Relaxed structures from a DFT study of Ru(tmm)(CO)3 adsorbed on Al-terminated RuAl(100) precovered with 1.9 tmm per nm²

They can include metastable forms and reference structures, such as a clean host or a free molecule. Learned potentials proposed many of the starting structures, and made any amorphous part.

A slab (Al72C19H24O3Ru55), relaxed in rev-vdW-DF2 with the first 72 atoms held:
173
Lattice="12.6974 0 0 0 12.6974 0 0 0 30" pbc="T T F"
Al 0 0 6
Al 4.233 0 6
Al 8.465 0 6
Al 2.116 2.116 6
Al 6.349 2.116 6
Al 10.581 2.116 6
Al 0 4.233 6
Al 4.233 4.233 6
Al 8.465 4.233 6
Al 2.116 6.349 6
Al 6.349 6.349 6
Al 10.581 6.349 6
Al 0 8.465 6
Al 4.233 8.465 6
Al 8.465 8.465 6
Al 2.116 10.581 6
Al 6.349 10.581 6
Al 10.581 10.581 6
Ru 2.116 0 7.496
Ru 6.349 0 7.496
Ru 10.581 0 7.496
Ru 0 2.116 7.496
Ru 4.233 2.116 7.496
Ru 8.465 2.116 7.496
Ru 2.116 4.233 7.496
Ru 6.349 4.233 7.496
Ru 10.581 4.233 7.496
Ru 0 6.349 7.496
Ru 4.233 6.349 7.496
Ru 8.465 6.349 7.496
Ru 2.116 8.465 7.496
Ru 6.349 8.465 7.496
Ru 10.581 8.465 7.496
Ru 0 10.581 7.496
Ru 4.233 10.581 7.496
Ru 8.465 10.581 7.496
Al 0 0 8.993
Al 4.233 0 8.993
Al 8.465 0 8.993
Al 2.116 2.116 8.993
Al 6.349 2.116 8.993
Al 10.581 2.116 8.993
Al 0 4.233 8.993
Al 4.233 4.233 8.993
Al 8.465 4.233 8.993
Al 2.116 6.349 8.993
Al 6.349 6.349 8.993
Al 10.581 6.349 8.993
Al 0 8.465 8.993
Al 4.233 8.465 8.993
Al 8.465 8.465 8.993
Al 2.116 10.581 8.993
Al 6.349 10.581 8.993
Al 10.581 10.581 8.993
Ru 2.116 0 10.489
Ru 6.349 0 10.489
Ru 10.581 0 10.489
Ru 0 2.116 10.489
Ru 4.233 2.116 10.489
Ru 8.465 2.116 10.489
Ru 2.116 4.233 10.489
Ru 6.349 4.233 10.489
Ru 10.581 4.233 10.489
Ru 0 6.349 10.489
Ru 4.233 6.349 10.489
Ru 8.465 6.349 10.489
Ru 2.116 8.465 10.489
Ru 6.349 8.465 10.489
Ru 10.581 8.465 10.489
Ru 0 10.581 10.489
Ru 4.233 10.581 10.489
Ru 8.465 10.581 10.489
Al 4.221 4.219 11.945
Al 4.249 0.012 11.952
Al 8.454 -0.001 11.987
Al 2.135 2.113 11.96
Al 6.354 2.095 11.995
Al 10.556 2.1 11.975
Al 8.496 4.219 11.971
Al 0.002 4.271 11.96
Al 2.113 6.357 11.958
Al 6.352 6.37 11.962
Al 10.572 6.352 11.963
Al 4.23 8.45 11.966
Al 8.462 8.476 11.994
Al 12.696 8.487 11.988
Al 2.094 10.58 11.976
Al 6.378 10.584 12.001
Al 10.58 10.575 12.003
Al 12.687 12.671 11.953
Ru 0.008 2.147 13.419
Ru 6.381 4.223 13.426
Ru 4.242 10.552 13.424
Ru 2.115 -0.001 13.48
Ru 4.205 2.121 13.536
Ru 2.077 4.197 13.515
Ru 10.615 4.189 13.508
Ru 8.421 6.324 13.511
Ru 0.004 6.4 13.501
Ru 4.253 6.35 13.462
Ru 2.115 8.511 13.55
Ru 10.587 8.487 13.542
Ru 10.56 12.687 13.506
Ru 6.363 0.034 13.558
Ru 8.486 2.136 13.585
Ru 6.328 8.445 13.572
Ru 0.031 10.544 13.596
Ru 8.432 10.58 13.587
Al 12.69 0.009 14.687
Al 4.224 4.25 14.689
Al 10.563 6.338 14.7
Al 2.138 6.35 14.709
Al 4.23 12.688 14.709
Al 8.46 0.034 14.871
Al 8.549 4.234 14.935
Al 12.686 4.316 14.92
Al 4.226 8.405 14.93
Al 8.44 8.421 14.853
Al 10.566 10.579 14.933
Al 2.019 2.085 14.98
Al 10.706 2.08 14.975
Al 6.333 2.228 14.99
Al 6.32 6.233 14.969
Al 2.252 10.623 14.997
Al 6.256 10.596 14.979
Al 12.69 8.486 15.086
O 8.41 8.351 16.913
O 8.673 12.659 16.91
C 11.491 1.98 17.007
C 1.337 2.07 17.02
C 6.284 2.951 17.027
C 12.682 4.144 17.043
C 6.238 5.505 17.005
C 3.048 10.705 17.017
C 5.594 10.658 17.027
C 0.038 2.719 17.113
C 6.945 4.241 17.117
C 8.371 4.269 17.054
C 0.05 8.337 17.116
C 4.281 8.567 17.05
C 4.312 9.994 17.119
H 0.266 11.153 17.113
H 11.572 0.915 17.268
H 1.334 1.017 17.337
H 5.223 2.963 17.318
H 5.175 5.458 17.285
H 1.129 8.158 17.318
H 5.583 11.721 17.308
H 3.104 11.766 17.307
C 9.401 11.791 17.311
H 8.881 3.366 17.404
H 11.742 4.609 17.365
H 0.874 4.686 17.387
H 8.853 5.199 17.381
H 12.258 7.375 17.364
H 3.361 8.084 17.401
H 5.19 8.051 17.375
H 2.128 2.63 17.542
H 6.745 6.317 17.547
C 9.173 9.097 17.465
H 6.826 2.157 17.564
H 10.677 2.447 17.582
H 6.398 10.121 17.552
H 2.252 10.204 17.585
C 12.545 10.758 18.042
C 12.324 9.351 18.138
Ru 10.296 10.405 18.134
H 0.064 11.338 18.941
C 11.612 8.946 19.306
H 11.303 7.903 19.391
C 9.931 11.131 19.891
H 11.798 9.451 20.254
O 9.536 11.519 20.905

A slab (Al72C19H24O3Ru55), relaxed in rev-vdW-DF2 with the first 72 atoms held:
173
Lattice="12.6974 0 0 0 12.6974 0 0 0 30" pbc="T T F"
Al 0 0 6
Al 4.233 0 6
Al 8.465 0 6
Al 2.116 2.116 6
Al 6.349 2.116 6
Al 10.581 2.116 6
Al 0 4.233 6
Al 4.233 4.233 6
Al 8.465 4.233 6
Al 2.116 6.349 6
Al 6.349 6.349 6
Al 10.581 6.349 6
Al 0 8.465 6
Al 4.233 8.465 6
Al 8.465 8.465 6
Al 2.116 10.581 6
Al 6.349 10.581 6
Al 10.581 10.581 6
Ru 2.116 0 7.496
Ru 6.349 0 7.496
Ru 10.581 0 7.496
Ru 0 2.116 7.496
Ru 4.233 2.116 7.496
Ru 8.465 2.116 7.496
Ru 2.116 4.233 7.496
Ru 6.349 4.233 7.496
Ru 10.581 4.233 7.496
Ru 0 6.349 7.496
Ru 4.233 6.349 7.496
Ru 8.465 6.349 7.496
Ru 2.116 8.465 7.496
Ru 6.349 8.465 7.496
Ru 10.581 8.465 7.496
Ru 0 10.581 7.496
Ru 4.233 10.581 7.496
Ru 8.465 10.581 7.496
Al 0 0 8.993
Al 4.233 0 8.993
Al 8.465 0 8.993
Al 2.116 2.116 8.993
Al 6.349 2.116 8.993
Al 10.581 2.116 8.993
Al 0 4.233 8.993
Al 4.233 4.233 8.993
Al 8.465 4.233 8.993
Al 2.116 6.349 8.993
Al 6.349 6.349 8.993
Al 10.581 6.349 8.993
Al 0 8.465 8.993
Al 4.233 8.465 8.993
Al 8.465 8.465 8.993
Al 2.116 10.581 8.993
Al 6.349 10.581 8.993
Al 10.581 10.581 8.993
Ru 2.116 0 10.489
Ru 6.349 0 10.489
Ru 10.581 0 10.489
Ru 0 2.116 10.489
Ru 4.233 2.116 10.489
Ru 8.465 2.116 10.489
Ru 2.116 4.233 10.489
Ru 6.349 4.233 10.489
Ru 10.581 4.233 10.489
Ru 0 6.349 10.489
Ru 4.233 6.349 10.489
Ru 8.465 6.349 10.489
Ru 2.116 8.465 10.489
Ru 6.349 8.465 10.489
Ru 10.581 8.465 10.489
Ru 0 10.581 10.489
Ru 4.233 10.581 10.489
Ru 8.465 10.581 10.489
Al 2.116 6.348 11.942
Al 8.466 8.466 11.934
Al 2.116 10.588 11.948
Al 4.25 0.008 11.965
Al 8.465 0.011 11.967
Al 12.68 0.008 11.965
Al 2.116 2.098 11.956
Al 6.346 2.125 11.992
Al 10.584 2.125 11.992
Al 4.26 4.235 11.979
Al 8.465 4.222 11.991
Al 12.67 4.236 11.98
Al 6.36 6.32 11.973
Al 10.571 6.321 11.973
Al 0.015 8.463 11.954
Al 4.218 8.463 11.953
Al 6.354 10.598 11.969
Al 10.576 10.598 11.969
Ru 2.116 4.199 13.428
Ru 6.309 8.46 13.428
Ru 10.623 8.461 13.43
Ru 2.116 0.005 13.477
Ru 8.465 2.121 13.533
Ru 0.02 2.155 13.546
Ru 4.213 2.154 13.547
Ru 4.28 6.347 13.52
Ru 8.466 6.336 13.499
Ru 12.65 6.349 13.522
Ru 2.116 8.478 13.455
Ru 4.271 10.558 13.535
Ru 8.465 10.591 13.513
Ru 12.659 10.558 13.535
Ru 6.3 4.284 13.648
Ru 10.631 4.285 13.649
Ru 6.357 12.656 13.572
Ru 10.574 12.656 13.573
Al 2.117 6.344 14.637
Al 8.466 8.459 14.63
Al 2.116 10.587 14.712
Al 0.011 12.693 14.746
Al 4.222 12.693 14.746
Al 6.327 2.114 14.782
Al 10.602 2.115 14.781
Al 8.465 4.253 14.8
Al 8.465 12.685 14.809
Al 2.116 2.071 14.922
Al 0.08 8.443 14.909
Al 4.156 8.44 14.904
Al 0.132 4.285 15.02
Al 4.102 4.283 15.02
Al 6.381 6.483 15.017
Al 10.552 6.485 15.02
Al 6.377 10.439 15.003
Al 10.554 10.441 15.005
C 2.111 2.188 17.041
C 4.248 8.443 17.029
C 12.688 8.459 17.038
C 6.348 9.746 17.043
C 10.58 9.749 17.046
C 2.117 3.611 17.144
C 0.845 4.306 17.058
C 3.393 4.297 17.059
C 6.375 7.195 17.054
C 10.566 7.198 17.057
C 5.669 8.462 17.135
C 11.266 8.468 17.139
H 3.744 7.523 17.349
H 0.512 9.373 17.341
H 3.717 9.35 17.331
H 1.192 1.683 17.355
H 3.023 1.672 17.36
H 0.887 5.36 17.367
H 3.358 5.35 17.373
H 7.424 7.241 17.376
H 9.518 7.239 17.382
H 0.5 7.544 17.362
H 7.393 9.725 17.38
H 9.534 9.721 17.378
H 5.798 10.555 17.549
H 0.038 3.779 17.59
H 4.2 3.762 17.584
H 5.848 6.381 17.575
H 11.099 6.386 17.576
H 11.125 10.557 17.559
H 3.104 11.661 17.742
H 1.262 11.766 17.859
C 2.208 11.54 18.357
C 2.223 10.598 19.442
H 4.404 10.565 19.562
O 4.768 1.568 19.713
H 0.087 10.82 19.826
C 3.87 0.905 20.003
O 0.143 1.819 20.091
C 3.476 10.486 20.131
C 1.004 1.064 20.224
C 1.06 10.628 20.28
Ru 2.392 12.445 20.403
H 3.525 9.882 21.038
H 1.05 10.025 21.189
C 2.532 12.529 22.317
O 2.616 12.537 23.466
